Relaxed surfaces of Ni2CoSe4 (C2/m)

Miller indices refer to the conventional cell with roughly a = 11.6 Å, b = 3.6 Å, c = 6.1 Å, beta = 119.3°. A slab's termination, or an adsorbate's site, needn't be the most stable one. Unless it was free, the lattice is the bulk crystal's, which may come from another functional.

A (20-1) slab (4 Co, 8 Ni and 16 Se atoms), relaxed in r2SCAN:
28
Lattice="6.4232 0 0 2.0889 6.9483 0 0 0 22.2703" pbc="T T F"
Se 4.421 0.615 7.006
Se 5.465 4.089 7.006
Se 2.054 3.186 7.36
Se 3.098 6.66 7.36
Ni 6.499 1.876 7.454
Ni 7.543 5.351 7.454
Co 4.234 2.55 8.611
Co 5.278 6.024 8.611
Se 6.206 1.991 9.793
Ni 1.787 3.29 9.808
Se 7.25 5.465 9.793
Ni 2.832 6.764 9.808
Se 2.981 1.045 10.018
Se 4.025 4.519 10.018
Se 2.081 3.204 12.252
Se 3.126 6.678 12.252
Ni 3.275 0.959 12.463
Se 5.279 2.257 12.478
Ni 4.319 4.433 12.463
Se 6.324 5.731 12.478
Co 0.828 1.699 13.659
Co 1.873 5.173 13.659
Ni 4.987 2.372 14.816
Ni 6.031 5.846 14.816
Se 3.008 1.063 14.91
Se 4.053 4.537 14.91
Se 6.02 0.16 15.264
Se 7.065 3.634 15.264

A (20-1) slab with H added as an adsorbate (4 Co, 1 H, 8 Ni and 16 Se atoms), relaxed in r2SCAN with the first 14 atoms held:
29
Lattice="6.4232 0 0 2.0889 6.9483 0 0 0 22.2703" pbc="T T F"
Se 4.421 0.615 5.756
Se 5.465 4.089 5.756
Se 2.054 3.186 6.11
Se 3.098 6.66 6.11
Ni 6.499 1.876 6.204
Ni 7.543 5.351 6.204
Co 4.234 2.55 7.361
Co 5.278 6.024 7.361
Se 6.206 1.991 8.543
Se 7.25 5.465 8.543
Ni 1.787 3.29 8.558
Ni 2.832 6.764 8.558
Se 2.981 1.045 8.768
Se 4.025 4.519 8.768
Se 2.088 3.2 10.979
Se 3.117 6.674 10.995
Ni 3.247 0.945 11.219
Ni 4.271 4.425 11.226
Se 5.264 2.254 11.278
Se 6.285 5.709 11.278
Co 0.849 1.725 12.464
Co 1.848 5.11 12.455
Ni 4.905 2.432 13.641
Ni 5.896 5.803 13.634
Se 2.892 1.092 13.66
Se 3.927 4.533 13.679
Se 5.892 0.161 14.022
Se 6.946 3.652 14.118
H 2.288 6.858 15.285

A (20-1) slab with H added as an adsorbate (4 Co, 1 H, 8 Ni and 16 Se atoms, net moment 0.6 μB), relaxed in r2SCAN with the first 14 atoms held:
29
Lattice="6.4232 0 0 2.0889 6.9483 0 0 0 22.2703" pbc="T T F"
Se 4.421 0.615 5.756
Se 5.465 4.089 5.756
Se 2.054 3.186 6.11
Se 3.098 6.66 6.11
Ni 6.499 1.876 6.204
Ni 7.543 5.351 6.204
Co 4.234 2.55 7.361
Co 5.278 6.024 7.361
Se 6.206 1.991 8.543
Se 7.25 5.465 8.543
Ni 1.787 3.29 8.558
Ni 2.832 6.764 8.558
Se 2.981 1.045 8.768
Se 4.025 4.519 8.768
Se 2.056 3.223 11.001
Se 3.111 6.683 11.004
Ni 3.246 0.989 11.212
Se 5.257 2.267 11.245
Ni 4.286 4.437 11.226
Se 6.285 5.752 11.277
Co 0.811 1.706 12.397
Co 1.861 5.188 12.447
Se 2.994 1.084 13.642
Ni 4.998 2.358 13.595
Se 4.042 4.514 13.652
Ni 6.047 5.834 13.701
Se 6.034 0.167 14.06
Se 7.074 3.619 14.055
H 5.943 5.87 15.139

A (20-1) slab with H added as an adsorbate (4 Co, 1 H, 8 Ni and 16 Se atoms, net moment 0.5 μB), relaxed in r2SCAN with the first 14 atoms held:
29
Lattice="6.4232 0 0 2.0889 6.9483 0 0 0 22.2703" pbc="T T F"
Se 4.421 0.615 5.756
Se 5.465 4.089 5.756
Se 2.054 3.186 6.11
Se 3.098 6.66 6.11
Ni 6.499 1.876 6.204
Ni 7.543 5.351 6.204
Co 4.234 2.55 7.361
Co 5.278 6.024 7.361
Se 6.206 1.991 8.543
Se 7.25 5.465 8.543
Ni 1.787 3.29 8.558
Ni 2.832 6.764 8.558
Se 2.981 1.045 8.768
Se 4.025 4.519 8.768
Se 2.065 3.214 11.032
Se 3.16 6.635 10.958
Ni 3.273 0.998 11.206
Ni 4.346 4.456 11.207
Se 6.357 5.766 11.235
Se 5.287 2.273 11.252
Co 0.826 1.586 12.366
Co 1.895 5.249 12.485
Se 3.003 1.195 13.629
Ni 5.046 2.528 13.615
Se 4.045 4.681 13.616
Ni 6.027 6.028 13.639
Se 5.998 0.29 14.076
Se 7.102 3.814 14.259
H 6.378 5.016 14.997

A (20-1) slab with CO2H added as an adsorbate (1 C, 4 Co, 1 H, 8 Ni, 2 O and 16 Se atoms, net moment 0.5 μB), relaxed in r2SCAN with the first 14 atoms held:
32
Lattice="6.4232 0 0 2.0889 6.9483 0 0 0 22.2703" pbc="T T F"
Se 4.421 0.615 5.756
Se 5.465 4.089 5.756
Se 2.054 3.186 6.11
Se 3.098 6.66 6.11
Ni 6.499 1.876 6.204
Ni 7.543 5.351 6.204
Co 4.234 2.55 7.361
Co 5.278 6.024 7.361
Se 6.206 1.991 8.543
Se 7.25 5.465 8.543
Ni 1.787 3.29 8.558
Ni 2.832 6.764 8.558
Se 2.981 1.045 8.768
Se 4.025 4.519 8.768
Se 2.072 3.217 10.99
Se 3.119 6.672 11
Ni 3.285 0.982 11.201
Se 5.298 2.261 11.201
Ni 4.316 4.433 11.22
Se 6.307 5.747 11.297
Co 0.842 1.701 12.358
Co 1.854 5.178 12.434
Se 3.034 1.105 13.613
Ni 5.037 2.352 13.552
Se 4.049 4.476 13.631
Ni 6.033 5.829 13.822
Se 6.14 0.199 13.984
Se 7.132 3.548 13.988
H 4.058 6.385 15.664
C 5.9 5.887 15.761
O 4.741 6.212 16.33
O 6.872 5.632 16.403

A (20-1) slab with CO2H added as an adsorbate (1 C, 4 Co, 1 H, 8 Ni, 2 O and 16 Se atoms, net moment 0.2 μB), relaxed in r2SCAN with the first 14 atoms held:
32
Lattice="6.4232 0 0 2.0889 6.9483 0 0 0 22.2703" pbc="T T F"
Se 4.421 0.615 5.756
Se 5.465 4.089 5.756
Se 2.054 3.186 6.11
Se 3.098 6.66 6.11
Ni 6.499 1.876 6.204
Ni 7.543 5.351 6.204
Co 4.234 2.55 7.361
Co 5.278 6.024 7.361
Se 6.206 1.991 8.543
Se 7.25 5.465 8.543
Ni 1.787 3.29 8.558
Ni 2.832 6.764 8.558
Se 2.981 1.045 8.768
Se 4.025 4.519 8.768
Se 2.06 3.209 10.97
Se 3.092 6.687 10.97
Ni 4.303 4.443 11.164
Ni 3.271 0.973 11.253
Se 5.269 2.267 11.373
Se 6.287 5.748 11.352
Co 0.875 1.673 12.411
Co 1.877 5.183 12.378
Se 3.952 4.587 13.495
Se 3.09 1.037 13.667
Ni 5.083 2.516 13.782
Ni 6.033 5.672 13.772
Se 7.387 3.542 13.872
Se 6.191 0.138 14.006
O 5.147 3.036 15.728
O 5.816 5.229 15.719
C 5.45 4.144 16.25
H 5.385 4.17 17.348

A (20-1) slab (4 Co, 8 Ni and 16 Se atoms), relaxed in r2SCAN with the first 14 atoms held:
28
Lattice="6.4232 0 0 2.0889 6.9483 0 0 0 22.2703" pbc="T T F"
Se 4.421 0.615 5.756
Se 5.465 4.089 5.756
Se 2.054 3.186 6.11
Se 3.098 6.66 6.11
Ni 6.499 1.876 6.204
Ni 7.543 5.351 6.204
Co 4.234 2.55 7.361
Co 5.278 6.024 7.361
Se 6.206 1.991 8.543
Se 7.25 5.465 8.543
Ni 1.787 3.29 8.558
Ni 2.832 6.764 8.558
Se 2.981 1.045 8.768
Se 4.025 4.519 8.768
Se 2.084 3.208 11.003
Se 3.129 6.684 11.001
Ni 3.275 0.959 11.213
Se 5.279 2.26 11.224
Ni 4.322 4.437 11.21
Se 6.327 5.735 11.224
Co 0.827 1.705 12.401
Co 1.878 5.18 12.407
Ni 4.977 2.38 13.561
Ni 6.029 5.856 13.56
Se 3.001 1.07 13.662
Se 4.047 4.547 13.66
Se 6.017 0.171 14.008
Se 7.063 3.637 14.001
